Relaxed structures: amorphous Al75Sr25 oxide

A learned potential made each cell by melting and quenching, and DFT then relaxed it at 0 K.

A cell of the glass, with its volume free (Al32O58Sr10), relaxed in r2SCAN+rVV10:
100
Lattice="10.8078 0 0 0 10.8078 0 0 0 10.8078" pbc="T T T"
O 1.303 1.341 0.137
Al 0.862 4.919 0.163
O 9.708 2.35 0.293
O 6.093 10.699 0.255
O 1.353 6.608 0.429
Al 1.628 10.409 0.485
Al 8.233 3.066 0.709
O 5.516 3.796 0.835
Al 3.815 4.396 0.787
O 8.946 7.361 1.029
O 0.392 9.229 1.058
O 8.356 10.174 1.182
Al 0.293 2.25 1.261
Al 3.669 1.395 1.469
Al 7.806 6.06 1.523
O 3.453 8.32 1.524
Al 9.537 8.963 1.628
O 0.488 4.121 1.741
O 8.3 4.433 1.778
Al 2.472 6.971 1.762
Al 6.773 0.267 1.885
O 7.485 1.989 1.94
O 2.558 0.082 2.001
O 3.289 3.038 2.098
O 3.7 5.665 2.096
O 5.196 1.285 2.332
Al 5.955 2.898 2.301
O 6.579 6.63 2.601
O 0.082 1.337 2.755
O 1.211 6.898 3.067
Al 0.602 5.176 3.218
Al 5.194 5.742 3.21
O 6.663 10.079 3.348
Al 1.424 0.397 3.405
O 9.549 8.743 3.377
O 5.723 4.084 3.553
Sr 3.93 9.062 3.666
Al 2.869 3.196 3.816
Sr 9.227 2.855 3.884
Al 0.284 8.158 3.986
O 9.903 5.201 4.058
O 1.734 4.408 4.238
O 1.217 9.65 4.238
O 2.339 1.569 4.288
Sr 7.386 7.899 4.504
O 4.895 6.727 4.648
O 4.499 0.169 4.808
Al 6.275 0.248 4.781
O 7.459 1.533 4.951
O 3.813 3.19 5.326
Sr 9.375 10.6 5.424
O 10.64 7.444 5.532
Al 9.762 5.888 5.648
Al 3.603 1.45 5.652
Sr 6.093 3.405 5.893
O 10.647 1.739 6.027
O 7.997 5.734 5.951
O 6.387 9.767 6.002
Al 4.6 7.138 6.331
O 3.843 8.701 6.259
Sr 1.913 4.139 6.688
Al 4.64 10.297 6.693
O 2.626 0.395 6.75
O 5.091 1.321 6.79
O 10.478 5.011 6.98
Al 1.004 1.017 7.144
Sr 1.604 8.646 7.068
O 3.67 5.964 7.238
O 6.175 7.382 7.205
O 8.51 9.076 7.196
Al 7.309 6.063 7.522
Al 6.787 9.055 7.67
O 0.057 10.419 7.66
O 6.167 4.838 8.196
O 5.308 9.889 8.302
O 1.26 2.255 8.373
O 3.692 3.332 8.477
Al 4.334 4.939 8.475
Al 10.38 5.902 8.473
Al 9.476 9.772 8.469
O 8.676 6.437 8.566
Sr 9.624 2.591 8.723
O 0.779 7.119 8.711
O 8.418 0.258 9.123
Sr 5.631 1.498 9.128
Al 2.494 2.455 9.647
O 7.191 8.637 9.57
O 10.49 4.741 9.753
O 9.798 8.614 9.787
O 2.053 9.329 9.942
O 7.407 3.285 9.967
O 4.547 5.434 10.144
Al 8.37 7.39 10.068
Al 6.291 4.684 10.179
Al 0.755 8.102 10.237
Sr 4.618 8.628 10.297
Al 7.616 10.17 10.396
O 3.747 1.523 10.538
O 2.322 3.997 10.634
O 7.172 6.115 10.664

A cell of the glass, with its volume free (Al32O59Sr11), relaxed in r2SCAN+rVV10:
102
Lattice="11.0222 0 0 0 11.0222 0 0 0 11.0222" pbc="T T T"
O 8.118 5.836 0.16
O 10.627 1.096 0.408
O 8.778 3.359 0.492
Al 10.461 2.812 0.58
O 2.573 3.302 0.586
Al 4.343 6.844 0.632
O 2.265 0.002 0.689
Sr 5.031 3.374 0.687
O 0.898 8.366 0.821
O 7.576 10.492 1.087
O 2.916 6.043 1.328
Sr 8.282 7.979 1.279
Al 8.216 4.699 1.628
Al 1.819 9.657 1.665
Al 1.929 4.516 1.77
O 5.588 7.447 1.774
O 6.508 4.762 2.033
Al 1.563 7.17 1.961
O 0.622 5.657 2.127
O 0.059 3.068 2.216
O 2.809 8.455 2.473
Sr 9.188 0.283 2.593
O 9.003 5.931 2.59
Sr 1.958 1.557 2.797
Sr 5.753 9.848 2.774
Al 6.017 6.18 2.905
O 0.703 10.369 2.852
O 5.165 2.659 3.125
O 8.401 3.207 3.069
O 2.635 3.89 3.231
O 8.111 9.207 3.297
O 0.425 7.617 3.456
Al 10.387 6.185 3.576
Al 10.076 3.246 3.65
Al 6.819 2.738 3.824
Al 4.195 3.877 3.976
O 4.789 5.53 3.994
O 7.077 0.965 4.224
Al 0.363 9.24 4.151
O 6.801 6.955 4.293
O 10.256 1.808 4.612
O 10.657 4.661 4.582
Sr 3.003 7.033 4.708
Al 8.005 8.235 4.683
O 3.195 0.743 4.781
O 6.581 3.943 5.119
O 9.429 7.182 5.066
O 10.146 10.018 5.122
O 4.309 9.232 5.205
O 1.665 9.029 5.287
Al 6.144 5.711 5.512
Al 2.908 10.223 5.597
O 3.914 3.459 5.663
Al 6.895 0.13 5.778
Al 9.951 0.584 5.765
O 6.945 9.29 5.821
Al 4.12 1.707 5.947
Al 0.371 4.566 6.222
O 1.957 5.343 6.375
O 4.935 6.765 6.375
Al 5.369 8.496 6.387
O 8.366 0.683 6.633
O 5.496 0.822 6.574
O 7.444 5.88 6.717
Al 9.022 6.551 6.663
O 0.977 2.98 6.796
Sr 8.012 3.558 7.01
Al 2.681 3.743 7.024
O 10.067 5.212 7.187
O 2.237 10.747 7.17
Sr 0.366 9.072 7.325
O 10.725 0.61 7.401
O 3.175 2.012 7.416
Al 1.438 1.338 7.574
O 9.137 7.954 7.701
O 4.862 8.982 7.98
Al 9.126 0.634 8.282
Sr 3.172 6.568 8.518
Sr 4.071 0.242 8.783
O 2.731 4.218 8.769
O 8.921 2.197 8.922
O 0.941 7.333 9.077
Al 8.417 8.599 9.129
O 7.209 4.327 9.227
O 8.217 10.416 9.207
O 1.625 1.594 9.399
Sr 10.154 5.706 9.632
O 6.898 7.689 9.592
Al 5.362 8.66 9.615
O 0.511 10.082 9.606
Al 1.875 3.302 9.978
Al 7.852 2.923 10.065
Al 6.792 5.839 10.063
Al 0.313 8.48 10.221
O 9.606 8.172 10.332
O 5.595 10.222 10.289
O 0.276 3.825 10.445
O 3.976 7.982 10.401
O 6.612 1.761 10.483
Al 7.062 0.048 10.594
Al 0.956 0.419 10.573
O 5.148 5.628 10.613

A cell of the glass, with its volume free (Al32O58Sr10), relaxed in r2SCAN+rVV10:
100
Lattice="10.9281 0 0 0 10.9281 0 0 0 10.9281" pbc="T T T"
Sr 7.164 0.061 0.296
O 1.663 3.54 0.483
Al 10.826 3.552 0.514
O 7.49 5.891 0.498
Al 9.844 8.97 0.526
Al 3.824 7.455 0.576
O 2.458 6.349 0.75
Al 7.659 7.596 0.966
O 5.509 4.317 1.098
Al 5.417 2.54 1.243
Al 9.341 5.587 1.262
O 9.395 7.306 1.42
Al 1.93 4.927 1.576
O 2.282 10.271 1.631
O 9.907 2.623 1.725
O 6.991 2.071 1.794
O 5.234 10.359 1.795
O 0.13 5.019 1.853
O 7.427 9.089 1.984
O 3.994 1.842 2.125
Sr 0.29 0.68 2.21
Al 6.531 5.215 2.249
O 4.105 8.019 2.199
O 10.145 9.541 2.229
Al 3.74 0.016 2.42
Al 8.344 2.884 2.457
O 8.263 4.659 2.475
O 6.483 6.954 2.557
Al 5.677 8.814 2.557
O 2.9 4.483 2.994
Sr 1.962 8.295 3.223
Al 8.724 9.423 3.197
Al 3.08 2.737 3.368
O 1.581 2.006 3.681
O 5.684 4.956 3.869
Sr 10.869 3.754 4.032
O 3.437 10.505 4.124
O 7.746 10.658 4.065
O 8.529 2.594 4.179
Al 5.888 6.755 4.324
O 5.844 8.595 4.336
O 10.327 0.376 4.507
O 8.655 8.488 4.676
Al 8.749 0.956 4.761
O 4.016 2.96 4.826
Al 3.915 4.823 4.78
O 10.425 6.049 4.906
O 4.193 6.636 5.024
Al 7.019 9.47 5.298
Al 9.08 6.987 5.413
O 2.033 4.832 5.473
O 7.322 6.341 5.491
O 1.691 7.696 5.718
Al 4.28 10.563 5.697
Sr 1.345 0.62 5.768
Sr 7.108 3.855 5.794
O 6.009 10.886 5.907
Al 0.89 6.175 5.964
Al 3.353 7.575 6.299
O 0.211 2.756 6.403
O 8.297 1.229 6.482
O 4.753 4.476 6.501
O 3.619 0.964 6.614
Al 4.101 2.666 6.625
O 3.933 9.149 6.651
Al 1.419 3.936 6.946
O 6.99 8.72 6.945
Al 7.385 7.037 7.182
O 9.132 7.172 7.182
Al 6.707 0.792 7.281
Al 9.752 2.06 7.258
O 5.793 2.322 7.572
O 0.721 5.427 7.566
O 2.751 3.174 7.714
O 8.88 3.48 7.773
O 3.529 6.723 7.854
O 10.406 0.617 8.043
Al 4.728 5.456 7.951
O 6.321 6.212 8.237
Sr 8.943 9.483 8.384
Sr 5.155 8.753 8.783
O 6.913 10.912 8.776
Al 5.908 2.913 9.257
O 4.858 4.374 9.357
Al 8.994 3.764 9.471
Sr 1.417 6.742 9.47
Al 10.693 0.791 9.769
Sr 2.901 2.237 9.893
O 7.285 3.767 9.895
O 10.302 2.522 9.979
O 1.431 0.379 10.172
O 3.193 8.711 10.361
O 5.25 1.894 10.521
Al 6.078 5.299 10.482
O 8.227 8.581 10.503
O 9.827 4.842 10.611
O 5.239 6.897 10.658
O 0.476 8.67 10.659
O 9.666 10.735 10.764
Al 1.876 9.747 10.892

A cell of the glass, with its volume free (Al32O59Sr11), relaxed in r2SCAN+rVV10:
102
Lattice="11.142 0 0 0 11.142 0 0 0 11.142" pbc="T T T"
Al 1.498 4.594 0.196
O 2.629 1.413 0.525
Al 7.211 4.484 0.495
Al 8.626 7.342 0.831
O 3.118 4.284 0.858
Al 4.349 5.561 0.859
O 7.575 8.746 0.896
O 3.997 9.893 1.045
Al 0.83 1.733 1.175
O 1.046 8.393 1.163
Al 8.803 1.684 1.284
O 5.659 4.506 1.311
O 0.443 5.431 1.282
O 7.651 3.019 1.374
O 5.058 1.711 1.458
O 7.913 5.83 1.454
Al 2.824 8.39 1.479
O 10.357 2.392 1.646
Al 3.373 2.632 1.619
O 3.587 6.805 1.897
Sr 10.156 10.018 1.937
Al 0.344 7.019 1.96
Al 4.636 0.106 2.056
O 9.833 7.559 2.064
O 0.809 0.337 2.404
O 1.71 2.844 2.41
Al 6.008 3.021 2.481
Al 6.909 8.915 2.494
O 8.601 0.566 2.608
Sr 9.749 4.52 2.737
O 5.966 10.39 2.915
O 6.175 7.427 3.072
O 4.277 3.205 3.232
Al 7.194 6.019 3.192
O 2.472 9.138 3.223
O 3.491 0.581 3.367
Al 1.954 10.837 3.523
O 6.821 4.371 3.649
Sr 2.569 4.973 3.574
O 0.957 6.736 3.594
O 8.211 9.297 3.575
Al 7.371 0.187 3.789
O 6.66 1.879 3.794
O 8.646 6.361 4.073
Sr 0.171 1.985 4.197
Al 9.267 8.01 4.255
Al 1.263 8.29 4.341
O 10.81 8.979 4.259
Al 3.744 2.03 4.457
Sr 4.615 8.424 4.645
Al 7.435 3.14 4.794
O 9.201 3.153 4.904
O 1.303 0.015 5.12
O 2.405 2.905 5.285
O 7.562 11.119 5.532
O 2.355 8.292 5.705
O 4.622 1.365 5.784
O 9.021 8.17 5.995
O 2.873 5.522 6.126
O 6.788 3.327 6.441
Sr 9.868 10.298 6.374
O 5.933 7.318 6.629
O 4.869 9.838 6.628
Al 2.758 3.864 6.742
Al 6.419 10.761 6.81
Al 2.459 7.043 6.877
Al 7.667 7.705 6.919
Sr 2.844 0.011 6.999
Al 5.475 2.257 7.026
Sr 9.05 3.623 7.358
O 4.249 3.429 7.567
O 7.157 9.292 7.651
O 1.252 4.023 7.761
Al 5.26 8.552 7.8
O 6.213 0.94 7.941
O 8.041 6.317 7.902
O 1.005 7.076 7.853
Sr 5.773 5.275 8.13
O 3.731 7.391 8.107
O 1.975 1.573 8.647
O 10.33 1.978 8.584
Al 0.722 5.529 8.561
Al 0.736 2.744 8.927
O 9.982 10.272 8.879
O 10.275 5.063 8.952
Al 8.844 5.944 9.389
O 5.304 9.118 9.488
O 2.724 10.387 9.532
Al 10.132 0.645 9.743
Al 3.308 6.755 9.721
Sr 0.477 8.689 9.831
O 1.858 5.708 9.939
Sr 7.54 10.05 9.913
O 7.652 4.772 10.002
Al 2.084 0.727 10.163
O 4.693 5.94 10.326
O 9.294 7.312 10.379
Al 3.924 9.516 10.419
O 0.849 3.158 10.637
O 0.417 0.484 10.81
O 2.971 8.088 10.756
O 8.828 0.758 10.927
